Relaxed structures: Fm-3m Pt(100) on P4/nmm LaSF(001)

2 cells of Pt(100) on 1 of LaSF(001), with [010] along [100]; the film is strained by +2.6% and +2.6% in the plane and −4.4% along its normal. The learned potential PET-MAD placed the film on the substrate, for up to three pairs of terminations. DFT then relaxed up to 6 Å on each side of the interface, with the rest of the substrate held and the rest of the film rigid, and the same atoms of each slab alone.

The interface (F6La6Pt12S6), relaxed in r2SCAN+rVV10:
30
Lattice="4.0386 0 0 0 4.0386 0 0 0 43.2" pbc="T T F"
S 2.022 0.001 6.543
La 0.004 2.014 7.439
F 2.022 2.016 9.054
F 0.006 4.034 9.056
La 2.022 4.037 10.66
S 0 2.019 11.484
S 2.019 0 13.589
La 0 2.019 14.412
F 0 0 16.003
F 2.019 2.019 16.003
La 2.019 0 17.594
S 0 2.019 18.416
S 2.019 0 20.522
La 4.038 2.018 21.343
F 2.018 2.018 22.946
F 4.038 4.035 22.946
La 2.017 4.035 24.541
S 4.035 2.014 25.417
Pt 1.046 0.953 27.29
Pt 2.974 3.063 27.29
Pt 3.006 0.985 29.222
Pt 1.013 3.031 29.222
Pt 0.995 1.002 31.086
Pt 3.023 3.013 31.085
Pt 3.019 0.997 32.927
Pt 0.999 3.017 32.927
Pt 1.001 0.998 34.802
Pt 3.021 3.017 34.802
Pt 3.021 0.999 36.63
Pt 1.002 3.018 36.63

The strained slab of Fm-3m Pt(100) alone (Pt12), relaxed in r2SCAN+rVV10:
12
Lattice="4.0386 0 0 0 4.0386 0 0 0 22.4" pbc="T T F"
Pt 0.993 0.992 6.621
Pt 3.012 3.011 6.621
Pt 3.012 0.992 8.429
Pt 0.992 3.011 8.429
Pt 0.992 0.992 10.276
Pt 3.011 3.011 10.276
Pt 3.011 0.992 12.138
Pt 0.992 3.011 12.138
Pt 0.994 0.992 14.013
Pt 3.013 3.011 14.013
Pt 3.014 0.993 15.841
Pt 0.995 3.012 15.841
